Relaxed structures: P-6m2 MoC(10-10) on Fm-3m NbN(100)

5 cells of MoC(10-10) on 4 of NbN(100), with [2-423] along [011]; the film is strained by −1.2% and −4.2% in the plane and +1.5% along its normal. The learned potential PET-MAD placed the film on the substrate, for up to three pairs of terminations. DFT then relaxed up to 6 Å on each side of the interface, with the rest of the substrate held and the rest of the film rigid, and the same atoms of each slab alone.

The interface (25 C, 25 Mo, 24 N and 24 Nb atoms), relaxed in r2SCAN+rVV10:
98
Lattice="6.2286 0 0 0 6.2286 0 0 0 38.4" pbc="T T F"
N 0.008 0.002 7.022
N 3.122 0.002 7.022
N 0.008 3.116 7.022
N 3.122 3.116 7.022
Nb 1.563 1.558 7.298
Nb 4.677 1.558 7.298
Nb 1.563 4.672 7.298
Nb 4.677 4.672 7.298
Nb 0.001 0.001 9.22
Nb 3.115 0.001 9.22
Nb 0.001 3.116 9.22
Nb 3.115 3.116 9.22
N 1.558 1.559 9.408
N 4.673 1.559 9.408
N 1.558 4.673 9.408
N 4.673 4.673 9.408
N 0 0 11.573
N 3.114 0 11.573
Nb 1.557 1.557 11.573
Nb 4.671 1.557 11.573
N 0 3.114 11.573
N 3.114 3.114 11.573
Nb 1.557 4.671 11.573
Nb 4.671 4.671 11.573
N 4.66 1.388 13.669
N 1.556 1.749 13.677
N 1.547 4.499 13.69
N 4.669 4.86 13.684
Nb 0.165 0.01 13.789
Nb 2.923 0.008 13.763
Nb 3.285 3.131 13.793
Nb 6.051 3.121 13.79
Nb 4.675 1.645 15.846
Nb 1.544 1.511 15.852
Nb 4.688 4.617 15.873
Nb 1.541 4.742 15.874
N 3.135 0.017 15.98
N 6.191 0.017 16.029
N 0.035 3.13 16.048
N 3.076 3.133 16.04
N 4.62 1.624 17.947
N 1.535 1.501 17.977
N 1.564 4.71 17.997
N 4.708 4.687 17.964
Nb 3.168 0.064 18.459
Nb 3.067 3.249 18.549
Nb 6.138 6.224 18.539
Nb 0.073 2.946 18.552
C 5.465 1.578 20.344
C 1.611 2.92 20.283
C 2.812 0.347 20.409
C 4.021 4.034 20.399
C 0.313 5.38 20.423
Mo 0.982 0.991 21.237
Mo 3.449 2.212 21.221
Mo 5.945 3.482 21.22
Mo 2.216 4.715 21.222
Mo 4.698 5.972 21.176
C 4.088 0.978 22.895
C 0.346 2.231 22.899
C 2.829 3.47 22.895
C 5.313 4.723 22.903
C 1.578 5.965 22.908
Mo 5.943 0.36 23.771
Mo 2.213 1.604 23.773
Mo 4.699 2.85 23.768
Mo 0.96 4.095 23.77
Mo 3.453 5.341 23.769
C 2.833 0.359 25.451
C 5.324 1.605 25.451
C 1.587 2.85 25.451
C 4.078 4.096 25.451
C 0.341 5.342 25.451
Mo 0.961 0.984 26.323
Mo 3.453 2.23 26.323
Mo 5.944 3.475 26.323
Mo 2.207 4.721 26.323
Mo 4.699 5.967 26.323
C 4.076 0.982 28.009
C 0.339 2.228 28.009
C 2.83 3.473 28.009
C 5.321 4.719 28.009
C 1.584 5.965 28.009
Mo 5.944 0.361 28.88
Mo 2.207 1.607 28.88
Mo 4.698 2.853 28.88
Mo 0.961 4.098 28.88
Mo 3.452 5.344 28.88
C 2.829 0.358 30.584
C 5.32 1.604 30.584
C 1.583 2.849 30.584
C 4.074 4.095 30.584
C 0.337 5.341 30.584
Mo 0.96 0.983 31.355
Mo 3.451 2.228 31.355
Mo 5.943 3.474 31.355
Mo 2.205 4.72 31.355
Mo 4.697 5.965 31.355

The slab of Fm-3m NbN(100) alone (24 N and 24 Nb atoms), relaxed in r2SCAN+rVV10:
48
Lattice="6.2286 0 0 0 6.2286 0 0 0 25.6" pbc="T T F"
N 0.008 0.002 7.157
N 3.122 0.002 7.157
N 0.008 3.116 7.157
N 3.122 3.116 7.157
Nb 1.563 1.558 7.432
Nb 4.677 1.558 7.432
Nb 1.563 4.672 7.432
Nb 4.677 4.672 7.432
Nb 0.001 0.001 9.354
Nb 3.115 0.001 9.354
Nb 0.001 3.116 9.354
Nb 3.115 3.116 9.354
N 1.558 1.559 9.542
N 4.673 1.559 9.542
N 1.558 4.673 9.542
N 4.673 4.673 9.542
N 0 0 11.708
N 3.114 0 11.708
Nb 1.557 1.557 11.708
Nb 4.671 1.557 11.708
N 0 3.114 11.708
N 3.114 3.114 11.708
Nb 1.557 4.671 11.708
Nb 4.671 4.671 11.708
Nb 0.166 0 13.845
Nb 3.28 3.114 13.845
Nb 6.077 3.101 13.849
Nb 2.963 6.215 13.849
N 4.671 1.405 13.921
N 1.569 1.694 13.922
N 1.557 4.519 13.921
N 4.683 4.808 13.922
N 6.219 0.132 16.057
Nb 1.695 1.544 16.125
Nb 4.546 1.558 16.123
N 0.022 2.968 16.058
N 3.105 3.247 16.057
Nb 1.432 4.673 16.123
Nb 4.809 4.658 16.126
N 3.136 6.082 16.058
Nb 3.109 0.021 18.121
Nb 3.132 3.086 18.121
Nb 6.223 3.135 18.121
Nb 0.018 6.2 18.121
N 4.692 1.544 18.434
N 1.547 1.566 18.434
N 1.578 4.658 18.433
N 4.661 4.68 18.434

The strained slab of P-6m2 MoC(10-10) alone (25 C and 25 Mo atoms), relaxed in r2SCAN+rVV10:
50
Lattice="6.2286 0 0 0 6.2286 0 0 0 24" pbc="T T F"
C 2.822 0.497 6.557
C 5.314 1.743 6.557
C 1.576 2.988 6.558
C 4.068 4.234 6.557
C 0.331 5.48 6.558
Mo 0.953 1.12 7.207
Mo 3.445 2.366 7.207
Mo 5.936 3.612 7.207
Mo 2.199 4.857 7.207
Mo 4.69 6.103 7.207
C 4.068 1.119 8.924
C 0.331 2.365 8.924
C 2.822 3.611 8.924
C 5.314 4.857 8.924
C 1.577 6.102 8.924
Mo 5.936 0.497 9.781
Mo 2.199 1.743 9.781
Mo 4.691 2.989 9.781
Mo 0.954 4.234 9.781
Mo 3.445 5.48 9.781
C 2.823 0.496 11.465
C 5.314 1.742 11.465
C 1.577 2.988 11.465
C 4.069 4.234 11.465
C 0.332 5.479 11.465
Mo 0.952 1.121 12.337
Mo 3.444 2.367 12.337
Mo 5.935 3.613 12.337
Mo 2.198 4.859 12.337
Mo 4.689 6.104 12.337
C 4.066 1.119 14.023
C 0.329 2.365 14.023
C 2.821 3.611 14.023
C 5.312 4.856 14.023
C 1.575 6.102 14.023
Mo 5.934 0.498 14.893
Mo 2.197 1.744 14.893
Mo 4.689 2.99 14.893
Mo 0.951 4.236 14.893
Mo 3.443 5.481 14.893
C 2.819 0.495 16.598
C 5.311 1.741 16.598
C 1.573 2.987 16.598
C 4.065 4.232 16.598
C 0.328 5.478 16.598
Mo 0.95 1.12 17.368
Mo 3.442 2.366 17.368
Mo 5.933 3.611 17.368
Mo 2.196 4.857 17.368
Mo 4.688 6.103 17.368
